Relaxed point defects in La2WO6 (I41/acd)

Each is one defect in a periodic cell, named by the atoms that it adds and removes. Nearby atoms may have rearranged, and its site needn't be the most stable one. Unless it was free, the lattice is the bulk crystal's, which may come from another functional.

N in place of one O atom (La32NO95W16, charge +1), loosely relaxed in r2SCAN:
144
Lattice="0 11.5832 0 11.5832 5.7916 0 -2.8958 2.8958 -16.1345" pbc="T T T"
O -1.57 8.639 -16.073
O 4.379 8.693 -16.099
O 7.251 8.716 -16.079
O 1.379 8.752 -16.108
O -1.404 11.552 -16.118
O 7.304 11.655 -16.126
O -1.429 14.438 -16.072
O 1.53 14.522 -16.082
O 7.227 17.304 -16.085
O 4.319 17.414 -16.056
O -1.389 5.728 -16.042
O 1.464 5.854 -16.021
La 2.9 10.169 -14.951
La 5.713 12.974 -14.977
La 0.068 13.038 -14.899
La -0.026 7.275 -14.809
La 5.797 7.259 -14.834
La 8.69 10.144 -14.828
La 2.918 15.944 -14.818
La 8.804 16.043 -14.828
O 3.946 11.996 -13.365
O 7.552 14.179 -13.429
O 6.685 11.14 -13.287
O 1.146 11.176 -13.285
O -1.856 12.082 -13.292
O 4.837 14.91 -13.321
O 6.836 16.898 -13.265
O -1.033 3.323 -13.226
O 0.921 5.29 -13.207
O -2.13 6.446 -13.191
O 7.716 8.235 -13.176
O 1.875 8.307 -13.238
O 4.749 9.139 -13.205
O -0.872 9.287 -13.197
O 1.951 13.914 -13.177
O 3.848 6.323 -13.143
W 5.964 15.745 -12.206
W -0.041 4.296 -12.065
W 2.861 7.341 -12.062
W 0.178 10.206 -12.08
W 5.692 10.206 -12.108
W 2.919 12.85 -12.114
W 8.446 13.203 -12.079
W 8.779 18.856 -12.102
O 6.967 14.695 -11.056
O -1.007 5.322 -10.971
O 1.918 6.292 -10.957
O -0.877 11.168 -11.002
O 4.648 11.196 -11.005
O 1.882 11.909 -10.952
O 7.593 12.054 -10.984
O 3.858 13.895 -11.021
O 9.587 14.041 -10.995
O 5.031 16.667 -11.013
O 7.813 17.848 -10.991
O -1.874 2.479 -10.922
O 3.878 8.247 -10.882
O 1.038 9.127 -10.912
O 6.671 9.265 -10.947
O 0.97 14.929 -10.929
La 2.884 4.331 -9.337
La -0.009 7.214 -9.281
La 5.78 7.27 -9.284
La 8.674 10.155 -9.293
La 0.008 13.016 -9.291
La 5.78 13.003 -9.297
La 8.701 15.927 -9.31
La 2.893 10.091 -9.224
O -1.411 2.904 -8.064
O 4.282 5.804 -8.115
O 7.212 5.813 -8.113
O -1.432 8.672 -8.076
O 7.255 8.707 -8.051
O 1.402 11.545 -8.057
O 10.098 11.577 -8.056
O 1.481 14.473 -8.085
O 4.358 14.482 -8.134
O 7.271 14.484 -8.11
O 10.104 17.357 -8.058
O 1.415 5.77 -8.039
O 1.467 8.64 -8.001
O 4.324 11.557 -8.04
O 7.194 11.581 -8.039
O 4.375 8.655 -7.948
La 2.885 13.021 -6.875
La 5.788 15.939 -6.913
La -0.001 4.316 -6.811
La 2.856 7.189 -6.754
La 8.694 7.262 -6.836
La -0.037 10.087 -6.814
La 5.783 10.148 -6.76
La 8.665 13.03 -6.822
O 6.733 14.062 -5.264
O 1.023 2.347 -5.207
O 7.612 5.506 -5.18
O 4.857 6.188 -5.207
O 0.591 7.795 -5.171
O 9.713 9.115 -5.179
O 7.678 11.16 -5.176
O 1.619 11.304 -5.167
O 4.133 14.748 -5.2
O 10.562 17.755 -5.168
O 2.167 5.054 -5.087
O 6.791 8.239 -5.115
O 3.539 9.386 -5.1
O 10.309 11.733 -5.067
O 4.69 12.1 -5.138
O 9.492 15.03 -5.116
W 5.902 7.114 -4.059
W 8.909 10.347 -4.148
W 0.212 12.761 -4.13
W 5.583 13.283 -4.135
W 8.582 16.082 -4.011
W 3.173 4.152 -3.938
W 2.657 10.356 -3.9
W -0.247 6.988 -3.79
O 4.914 8.131 -2.987
O 2.037 3.266 -2.864
O 3.984 5.339 -2.851
O 10.908 7.936 -2.913
O 1.829 9.15 -2.886
O 6.537 12.348 -2.944
O 4.632 14.277 -2.858
O 7.565 15.066 -2.926
O 1.054 6.246 -2.808
O 6.936 6.239 -2.827
O 8.046 9.483 -2.846
O 3.85 11.126 -2.789
N 9.965 11.404 -2.8
O 1.221 11.808 -2.841
O 10.596 14.074 -2.796
O 9.675 16.897 -2.834
La 0.211 4.142 -1.353
O 9.884 11.34 -1.36
La 8.494 13.253 -1.375
La 8.764 7.245 -1.257
La 2.895 7.251 -1.277
La 5.828 10.197 -1.328
La 0.003 10.129 -1.188
La 5.758 4.401 -1.15
La 2.954 13.012 -1.139
O 7.26 8.684 -0.085
O 4.377 8.758 -0.107
O 7.29 11.622 -0.038

N in place of one O atom (La32NO95W16, charge +3, atomic moments summing to 1.5 μB), loosely relaxed in r2SCAN:
144
Lattice="0 11.5832 0 11.5832 5.7916 0 -2.8958 2.8958 -16.1345" pbc="T T T"
O -1.484 5.774 -16.096
O 4.318 11.526 -16.051
O 1.394 11.582 -16.069
O 7.196 11.626 -16.066
O -1.487 14.447 -16.082
O 4.323 14.418 -16.099
O 1.408 14.48 -16.104
La 5.748 7.236 -14.965
La -0.012 7.257 -14.956
La 8.637 15.966 -14.962
La 2.842 10.089 -14.88
La 8.66 10.155 -14.865
La -0.056 13.008 -14.868
La 2.88 15.938 -14.931
La 5.744 13.032 -14.832
O 1.117 5.332 -13.252
O -1.912 6.341 -13.252
O -1.264 8.963 -13.261
O 4.802 9.121 -13.333
O 7.678 14.136 -13.315
O -0.962 3.422 -13.241
O 4.029 6.113 -13.226
O 2.042 8.077 -13.192
O 0.635 10.837 -13.21
O -2.108 12.197 -13.171
O 3.653 12.257 -13.192
O 1.69 14.208 -13.234
O 4.729 14.996 -13.211
O 6.728 17.011 -13.21
O 7.473 8.353 -13.112
O 6.841 11.034 -13.036
W 8.936 13.42 -12.284
W 0.22 4.226 -12.174
W 3.049 7.127 -12.071
W 5.864 9.892 -12.089
W 5.647 16.09 -12.122
W 2.732 13.249 -12.047
W 8.524 18.931 -12.001
W -0.247 9.942 -11.948
O -0.712 5.281 -11.052
O 4.015 8.213 -10.99
O 4.912 10.982 -11.045
O 1.852 12.086 -11.013
O 8.009 12.561 -10.983
O 6.656 15.132 -11
O -1.961 2.511 -10.94
O 4.693 5.462 -10.864
O 2.01 6.253 -10.894
O -1.636 8.562 -10.936
O 1.001 9.161 -10.934
O -1.015 11.166 -10.886
O 3.841 14.08 -10.892
O 1.127 14.806 -10.902
O 7.687 17.852 -10.826
O 6.85 9.052 -10.74
La 8.737 10.567 -9.816
La 2.983 10.116 -9.402
La 0.044 12.951 -9.381
La 5.779 13.122 -9.425
La 5.774 7.079 -9.272
La 0.113 7.271 -9.307
La 2.875 4.355 -9.246
La 8.706 15.958 -9.229
O 7.228 11.527 -8.297
O -1.464 5.74 -8.202
O 1.44 11.558 -8.185
O 4.331 11.612 -8.174
O 1.296 2.893 -8.065
O -1.356 8.684 -8.068
O 1.628 8.687 -8.064
O 4.602 8.684 -8.068
O 8.403 8.687 -8.066
N 9.671 8.688 -8.073
O 4.364 14.479 -8.061
O 7.267 14.479 -8.06
O 1.437 5.817 -7.96
O 4.329 5.76 -7.956
O 10.13 17.425 -7.933
O 7.229 5.85 -7.836
La 5.775 10.288 -6.869
La 2.873 13.019 -6.891
La 8.701 12.994 -6.897
La 0.036 4.426 -6.766
La 0.121 10.103 -6.829
La 2.984 7.255 -6.731
La 5.777 15.835 -6.699
La 8.754 6.804 -6.324
O 6.909 8.346 -5.36
O 2.01 11.123 -5.258
O 7.687 11.079 -5.309
O 4.65 11.862 -5.264
O 10.565 12.009 -5.259
O 1.149 2.627 -5.208
O 1.007 8.218 -5.206
O 9.647 9.052 -5.189
O 4.036 9.156 -5.159
O 9.953 14.62 -5.215
O 3.823 14.88 -5.228
O 8.009 16.396 -5.165
O 1.843 5.307 -5.138
O 4.964 6.401 -5.097
O -0.68 12.153 -5.077
O 6.598 13.772 -5.136
W -0.244 7.437 -4.198
W 2.679 4.112 -4.103
W 8.508 9.98 -4.144
W 3.094 10.28 -4.099
W 5.905 7.477 -4.029
W 5.61 12.822 -3.989
W 0.224 1.62 -3.93
W 8.944 15.549 -3.86
O 6.856 6.32 -3.077
O 3.607 5.095 -2.953
O 7.472 8.991 -2.983
O 2.093 9.335 -2.976
O 9.46 10.934 -2.99
O 1.646 3.161 -2.873
O 0.626 6.538 -2.932
O 4.064 11.287 -2.908
O 6.731 11.929 -2.918
O 1.117 12.065 -2.887
O 4.728 13.949 -2.91
O 10.323 14.216 -2.897
O 7.679 14.816 -2.856
O 9.664 16.843 -2.885
O 4.814 8.232 -2.806
O 10.604 8.162 -2.843
La 5.747 4.328 -1.314
La 2.856 7.255 -1.291
La -0.066 4.345 -1.214
La 8.653 7.246 -1.208
La 5.75 10.095 -1.158
La -0.005 10.171 -1.228
La 2.876 13.015 -1.179
La 8.63 12.974 -1.233
O 1.418 5.779 -0.072
O 4.315 5.822 -0.063
O 7.183 5.75 -0.085
O 7.196 14.439 -0.06
O 4.324 2.943 -0.035
O 10.119 5.839 -0.001
O 1.42 8.674 -0.047
O 10.086 11.605 -0.004
O 10.105 14.514 -0.031

N in place of one O atom (La32NO95W16, charge +2, atomic moments summing to 0.7 μB), loosely relaxed in r2SCAN:
144
Lattice="0 11.5832 0 11.5832 5.7916 0 -2.8958 2.8958 -16.1345" pbc="T T T"
O -1.489 5.75 -16.08
O 4.314 11.547 -16.077
O 1.394 11.59 -16.101
O -1.49 14.44 -16.093
O 4.316 14.438 -16.056
O 1.419 14.501 -16.113
O 7.182 14.495 -16.106
O 7.182 11.624 -16.043
La 5.747 7.259 -14.966
La -0.014 7.245 -14.938
La 2.82 10.106 -14.915
La 8.643 10.136 -14.853
La -0.054 13.002 -14.888
La 2.885 15.961 -14.904
La 8.654 15.95 -14.945
La 5.732 13.034 -14.803
O -0.995 3.384 -13.262
O 1.062 5.325 -13.272
O 1.935 8.196 -13.264
O -1.233 8.974 -13.255
O 4.595 8.987 -13.271
O 7.698 14.099 -13.319
O -1.875 6.327 -13.217
O 3.982 6.259 -13.236
O 0.673 10.912 -13.189
O -2.02 12.048 -13.25
O 3.524 12.331 -13.205
O 1.629 14.256 -13.241
O 4.885 15.09 -13.175
O 6.878 17.067 -13.205
O 7.521 8.221 -13.124
O 6.601 10.896 -13.084
W 0.246 4.137 -12.229
W 3.1 7.389 -12.166
W 8.914 13.363 -12.231
W 5.88 16.068 -12.065
W 8.524 18.723 -12.09
W 5.633 9.875 -11.999
W -0.232 9.967 -11.987
W 2.632 13.264 -11.979
O -0.63 5.134 -11.013
O 2.161 6.43 -10.99
O 9.554 8.14 -11.021
O 4.753 11.083 -11.033
O 7.981 12.397 -11.04
O 6.842 15.014 -10.974
O 4.859 5.383 -10.878
O 4.101 8.376 -10.934
O -1.653 8.494 -10.924
O 0.997 9.176 -10.95
O -1.046 11.137 -10.892
O 1.82 12.063 -10.935
O 3.845 14.052 -10.919
O 1.194 14.72 -10.919
O 7.632 17.74 -10.835
O 6.732 9.136 -10.743
La 8.782 10.388 -9.733
La 5.792 13.093 -9.4
La 2.892 4.35 -9.284
La 5.81 7.108 -9.264
La 0.102 7.275 -9.343
La 2.951 10.138 -9.342
La -0.021 12.962 -9.301
La 8.714 15.954 -9.207
O 7.225 11.529 -8.29
O -1.447 5.792 -8.21
O 1.322 2.892 -8.066
O -1.344 8.682 -8.07
O 1.595 8.686 -8.067
O 4.594 8.686 -8.066
O 8.317 8.694 -8.06
N 9.685 8.682 -8.074
O 1.431 11.577 -8.097
O 4.334 11.611 -8.123
O 4.356 14.481 -8.067
O 7.257 14.479 -8.059
O 1.437 5.795 -8.043
O 4.334 5.764 -8.009
O 10.14 17.366 -7.925
O 7.223 5.846 -7.843
La 5.813 10.264 -6.871
La 2.886 13.024 -6.853
La 8.717 12.996 -6.925
La -0.017 4.407 -6.842
La 2.954 7.236 -6.79
La 0.099 10.092 -6.795
La 5.791 15.867 -6.727
La 8.787 6.976 -6.408
O 6.764 8.258 -5.384
O 7.667 11.172 -5.293
O 10.531 12.013 -5.25
O 1.187 2.658 -5.199
O 1.821 5.308 -5.199
O 0.98 8.187 -5.206
O 4.094 9.031 -5.211
O 2.141 10.988 -5.165
O 4.837 11.968 -5.248
O 6.798 13.922 -5.15
O 9.919 14.666 -5.219
O 3.835 14.901 -5.212
O 4.776 6.311 -5.105
O 9.617 9.188 -5.11
O -0.642 12.243 -5.096
O 7.982 16.546 -5.106
W -0.243 7.401 -4.162
W 2.627 4.11 -4.148
W 5.677 7.497 -4.128
W 8.564 10.188 -4.058
W 3.107 10.038 -4.002
W 5.823 12.898 -4.047
W 0.234 1.666 -3.892
W 8.911 15.592 -3.9
O 6.641 6.461 -3.056
O 0.664 6.467 -2.953
O 7.548 9.14 -2.996
O 1.62 3.137 -2.873
O 3.53 5.059 -2.943
O 4.647 8.389 -2.875
O 1.959 9.19 -2.928
O 3.985 11.142 -2.892
O 9.564 11.106 -2.896
O 6.838 11.919 -2.918
O 1.075 12.063 -2.871
O 4.835 13.894 -2.941
O 10.339 14.194 -2.897
O 9.691 16.841 -2.908
O 10.589 8.192 -2.818
O 7.687 14.855 -2.825
La 5.74 4.337 -1.325
La 2.831 7.236 -1.297
La -0.076 4.336 -1.193
La 8.643 7.269 -1.236
La 5.757 10.126 -1.173
La -0.011 10.159 -1.244
La 2.877 13.011 -1.194
La 8.647 12.997 -1.204
O 1.414 5.761 -0.061
O 4.309 5.82 -0.08
O 7.187 5.77 -0.112
O 1.418 8.658 -0.052
O 4.325 2.941 -0.047
O 10.107 5.853 -0.011
O 7.189 14.46 -0.03
O 10.105 14.523 -0.018

N in place of one O atom (La32NO95W16, charge -1), loosely relaxed in r2SCAN:
144
Lattice="0 11.5832 0 11.5832 5.7916 0 -2.8958 2.8958 -16.1345" pbc="T T T"
O 1.45 5.824 -16.132
O -1.451 8.657 -16.124
O 4.339 11.552 -16.116
O 7.234 11.627 -16.123
O 4.347 14.44 -16.132
La -0.005 7.237 -14.911
La 5.791 7.244 -14.928
La 2.886 10.132 -14.911
La 8.683 10.137 -14.919
La -0.002 13.028 -14.923
La 5.794 13.039 -14.895
La 2.906 15.929 -14.912
La 8.682 15.933 -14.914
O -0.981 3.358 -13.265
O 1.003 5.305 -13.253
O -1.916 6.274 -13.261
O 7.682 8.21 -13.251
O 3.9 6.263 -13.243
O 1.91 8.211 -13.231
O -0.992 9.146 -13.235
O 4.771 9.133 -13.237
O 0.974 11.11 -13.236
O 6.75 11.085 -13.244
O -1.929 12.036 -13.244
O 3.856 12.057 -13.229
O 1.883 14.011 -13.248
O 7.7 14.023 -13.24
O 4.811 14.977 -13.236
O 6.789 16.933 -13.24
W 0.02 4.316 -12.12
W 2.913 7.24 -12.1
W -0.008 10.128 -12.093
W 5.772 10.106 -12.101
W 2.861 13.029 -12.095
W 8.698 13.045 -12.108
W 5.792 15.96 -12.097
W 8.656 18.8 -12.109
O -1.933 2.416 -10.99
O -0.965 5.315 -11.004
O 1.927 6.248 -10.973
O -1.912 8.232 -10.953
O 6.759 9.122 -10.961
O -0.991 11.113 -10.956
O 4.81 11.104 -10.96
O 7.714 12.048 -10.985
O 3.855 14.013 -10.97
O 0.982 14.913 -10.958
O 6.757 14.956 -10.964
O 4.803 5.35 -10.949
O 3.872 8.229 -10.939
O 0.975 9.149 -10.949
O 1.898 12.032 -10.948
O 7.688 17.824 -10.944
La 2.886 4.343 -9.293
La -0.003 7.233 -9.305
La 5.775 7.237 -9.263
La 2.89 10.118 -9.266
La 8.676 10.111 -9.334
La -0.009 13.007 -9.284
La 5.793 13.031 -9.306
La 8.68 15.926 -9.274
O 10.077 11.566 -8.171
O -1.432 2.879 -8.091
O 1.411 5.792 -8.072
O -1.408 8.682 -8.067
O 1.398 11.557 -8.05
O 4.311 11.576 -8.076
O 7.192 11.563 -8.098
O 1.482 14.457 -8.085
O 4.374 14.475 -8.079
O 7.264 14.477 -8.069
O 4.288 5.791 -8.04
O 7.2 5.797 -8.043
O 1.471 8.673 -8.02
O 4.367 8.681 -8.023
O 7.265 8.685 -8.038
O 10.095 17.357 -8.025
La -0.034 4.35 -6.837
La 2.855 7.227 -6.774
La 8.701 7.259 -6.799
La -0.009 10.092 -6.774
La 5.808 10.148 -6.802
La 2.89 13.021 -6.84
La 8.698 12.991 -6.833
La 5.788 15.918 -6.827
O -0.945 6.276 -5.476
O 1.022 2.442 -5.185
O 1.93 5.274 -5.161
O 7.68 5.371 -5.154
O 4.82 6.256 -5.189
O 9.75 9.149 -5.187
O 1.937 11.1 -5.19
O 7.747 11.153 -5.205
O 4.809 12.046 -5.217
O 6.737 14.044 -5.151
O 3.892 14.907 -5.192
O 9.598 14.958 -5.182
O 10.629 17.852 -5.164
O 6.794 8.246 -5.085
O 3.891 9.131 -5.143
O 0.849 8.102 -5.01
W 0.025 1.477 -4.038
W 2.91 4.295 -4.031
W -0.19 7.05 -3.958
W 5.79 7.224 -4.018
W 2.944 10.173 -4.024
W 8.818 10.238 -4.047
W 5.748 13.043 -4.04
W 8.654 15.946 -4.023
N 9.91 11.348 -3.113
O 1.915 3.331 -2.882
O 3.895 5.305 -2.912
O 0.999 6.242 -2.853
O 6.785 6.266 -2.863
O 4.826 8.212 -2.868
O 10.637 8.22 -2.863
O 3.955 11.182 -2.917
O 1.013 12.058 -2.921
O 6.757 12.102 -2.902
O 4.762 14.032 -2.894
O 10.554 14.032 -2.876
O 7.669 14.979 -2.872
O 9.665 16.918 -2.899
O 1.987 9.234 -2.848
O 7.879 9.326 -2.778
La -0.01 4.365 -1.266
La 2.88 7.236 -1.257
La -0.007 10.125 -1.267
La 5.819 10.142 -1.254
La 8.706 13.024 -1.279
La 5.792 4.345 -1.232
La 8.695 7.272 -1.249
La 2.899 13.032 -1.237
O 1.452 2.856 -0.001
O 4.332 5.828 -0.007
O 7.237 5.767 -0.002
O 10.139 5.833 -0.024
O 1.444 8.651 -0.012
O 4.347 8.724 -0.01
O 1.445 11.544 -0.015
O 4.351 11.615 -0.005
O 10.126 11.619 -0.002
O 7.238 14.447 -0.008
O 10.139 14.517 -0.011

N in place of one O atom (La32NO95W16, atomic moments summing to 0.8 μB), loosely relaxed in r2SCAN:
144
Lattice="0 11.5832 0 11.5832 5.7916 0 -2.8958 2.8958 -16.1345" pbc="T T T"
O -1.436 5.764 -16.108
O 1.46 5.836 -16.111
O -1.433 8.658 -16.122
O 7.257 11.628 -16.133
O -1.441 14.449 -16.12
O 1.463 14.519 -16.113
O 4.346 17.36 -16.122
O 7.24 17.427 -16.131
La 0.011 7.252 -14.883
La 5.799 7.262 -14.899
La 8.694 10.14 -14.888
La 2.906 10.153 -14.909
La 0.006 13.031 -14.896
La 5.801 13.048 -14.921
La 2.903 15.937 -14.882
La 8.689 15.935 -14.928
O 6.759 11.1 -13.256
O -1.924 12.046 -13.258
O 3.871 12.06 -13.259
O 7.71 14.024 -13.282
O 6.801 16.935 -13.251
O -0.984 3.37 -13.245
O 0.999 5.322 -13.231
O -1.905 6.274 -13.225
O 3.895 6.27 -13.23
O 1.911 8.227 -13.232
O 7.684 8.22 -13.235
O 4.786 9.144 -13.235
O -0.989 9.154 -13.234
O 0.985 11.111 -13.242
O 1.896 14.008 -13.24
O 4.829 14.978 -13.248
W 0.01 4.334 -12.099
W 2.904 7.25 -12.094
W 0.001 10.132 -12.098
W 5.782 10.126 -12.104
W 2.877 13.016 -12.105
W 8.684 13.06 -12.11
W 5.816 15.95 -12.108
W 8.665 18.8 -12.109
O -1.934 2.413 -10.98
O -0.966 5.315 -10.955
O 1.928 6.26 -10.957
O -1.92 8.236 -10.952
O 6.76 9.15 -10.95
O -0.988 11.122 -10.97
O 4.802 11.122 -10.977
O 1.908 12.024 -10.956
O 7.703 12.057 -10.99
O 3.865 14.008 -10.983
O 0.981 14.92 -10.96
O 6.789 14.932 -10.989
O 4.829 16.912 -10.953
O 7.691 17.818 -10.955
O 3.877 8.234 -10.944
O 0.97 9.147 -10.947
La 2.89 4.337 -9.316
La -0.007 7.23 -9.289
La 5.777 7.238 -9.287
La 2.882 10.112 -9.284
La 8.679 10.123 -9.316
La -0.005 13.001 -9.311
La 5.779 13.024 -9.328
La 8.679 15.924 -9.304
O -1.42 2.878 -8.1
O 1.411 5.776 -8.061
O 4.286 5.787 -8.065
O 7.196 5.789 -8.074
O -1.426 8.679 -8.059
O 1.395 11.553 -8.064
O 4.307 11.569 -8.083
O 7.192 11.576 -8.101
O 10.09 11.573 -8.086
O 1.477 14.457 -8.089
O 4.369 14.473 -8.099
O 7.257 14.474 -8.087
O 10.096 17.354 -8.053
O 1.469 8.669 -8.027
O 4.36 8.671 -8.04
O 7.264 8.683 -8.045
La -0.005 4.312 -6.855
La 2.889 13.016 -6.858
La 8.659 13.019 -6.85
La 2.871 7.212 -6.796
La 8.688 7.232 -6.832
La -0.021 10.103 -6.801
La 5.784 10.136 -6.831
La 5.78 15.921 -6.849
O 1.018 2.418 -5.17
O 7.679 5.369 -5.186
O 4.836 6.27 -5.226
O 9.695 9.122 -5.242
O 3.884 9.166 -5.164
O 1.912 11.127 -5.195
O 7.696 11.13 -5.241
O 10.463 11.888 -5.24
O 4.746 12.017 -5.175
O 6.703 14.016 -5.177
O 3.912 14.885 -5.205
O 10.62 17.822 -5.178
O 1.946 5.254 -5.126
O 0.736 7.981 -5.13
O 6.811 8.258 -5.059
O 9.592 14.938 -5.135
W 8.799 10.232 -4.139
W 0.032 1.427 -4.041
W 2.958 4.282 -4.022
W 5.8 7.21 -4.025
W 2.951 10.213 -4.041
W 5.703 13.056 -4.043
W 8.649 15.974 -4.022
W -0.175 7.066 -3.886
N 9.927 11.373 -3.149
O 1.963 9.205 -2.961
O 1.953 3.35 -2.859
O 3.944 5.325 -2.931
O 6.813 6.261 -2.876
O 4.845 8.212 -2.88
O 10.648 8.218 -2.91
O 3.929 11.175 -2.853
O 1.021 12.039 -2.891
O 6.735 12.12 -2.924
O 4.743 14.061 -2.885
O 7.664 14.993 -2.886
O 9.673 16.933 -2.891
O 1.028 6.28 -2.817
O 7.931 9.389 -2.82
O 10.611 14.055 -2.816
La 0.043 4.334 -1.231
La 5.796 4.358 -1.221
La 2.913 7.252 -1.246
La 8.713 7.263 -1.243
La 0.01 10.153 -1.244
La 5.808 10.165 -1.241
La 2.909 13.036 -1.209
La 8.67 13.078 -1.24
O 10.135 11.624 -0.072
O 4.348 5.841 -0.002
O 7.252 5.781 0.001
O 10.148 5.843 -0.006
O 1.457 8.66 -0.027
O 4.357 8.739 -0.008
O 7.253 8.671 -0.013
O 7.245 11.573 -0.005
